Computed properties of Bi3FeO (Pm-3m)

Bi3FeO was built from Sc3GaO (Pm-3m; itself a constructed crystal) by replacing Sc by Bi, then replacing Ga by Fe.

How was it computed?
Our DFT code relaxed the cell in r2SCAN, with our DFT code's soft PAW datasets, plane waves to 500 eV, Gaussian smearing of 0.1 eV. A copy was also relaxed with PBEsol (our DFT code).

Computing times, on virtual CPUs of a shared AMD EPYC server
Method | k-points | One run
r2SCAN (our DFT code) | 7×7×7 | 36 s on 1 CPU
r2SCAN (VASP) | 7×7×7 | not given
PBEsol (our DFT code) | 7×7×7 | 20 s on 1 CPU
TPSS (VASP) | 7×7×7 | not given
PBEsol+DMFT (w2dynamics) | 12×12×12 | not given
One run is the wall time to compute the 5-atom cell from scratch, at fixed geometry with those k-points, plus any analysis of its bands, orbitals and charges, which differs between methods. DMFT's k-points and times are for primitive cells, which can have fewer atoms, and one run covers its bands and all the iterations of its loop.

A machine-learned potential finds that this structure, once disturbed, distorts and gains at least 147 meV per atom. Under r2SCAN, the cell relaxed in another spin state than its last run found. The relaxed state has a net moment of 3.1 μB per cell, against 2.6, and lies 0.009 eV per cell higher. Bulk Bi3FeO was computed with parallel spins. At its relaxed geometry under PBEsol, the lower of two antiparallel starts ends about 105 meV per magnetic atom lower, so the moment, gap and stability given are not the ground state's.

Where are the atoms?
The crystal is cubic (Pm-3m). Its primitive cell in JSON:
{"lattice_angstrom": [[4.8794, 0.0, 0.0], [0.0, 4.8794, 0.0], [0.0, 0.0, 4.8794]], "species": ["O", "Bi", "Bi", "Bi", "Fe"], "fractional": [[0.5, 0.5, 0.5], [0.0, 0.5, 0.5], [0.5, 0.0, 0.5], [0.5, 0.5, 0.0], [0.0, 0.0, 0.0]]}

What does the calculation predict?
Method | Formation energy (eV/atom) | Spin moment per atom (μB) | Volume per atom (Å³) | Bulk modulus (GPa)
r2SCAN | 0.341 | 0.52 | 23.23 | n/a
PBEsol | 0.300 | 0.51 | 22.46 | 74

It has no band gap in r2SCAN. In VASP, r2SCAN gives a spin moment per atom of 0.62 μB. With 9×9×9 k-points in place of 7×7×7, r2SCAN converged to another spin state. The machine-learned potential MACE-MPA-0 disagrees on the volume per atom, giving 25.01 Å³. Local-orbital LDA in the program CP2K has no result, as it didn't converge within the allowed steps. The hybrid HSE06 in our DFT code has no result, as its electronic state failed the program's own checks. Dynamical mean-field theory (PBEsol+DMFT in w2dynamics; U = 7.2 eV and J = 0.82 eV on Fe d; a static U of 8 eV on O p) describes the paramagnet at 600 K. Such results depend on U and J, and some true Mott insulators stay metals. The paramagnet is a bad metal, in which d electrons of Fe scatter too strongly to form quasiparticles, so it has no mass enhancement. It has unscreened d moments of up to 2.8 μB.

What is known of its stability?
At 0 K, r2SCAN finds it unstable in this magnetic order. In r2SCAN it is unstable against its elements.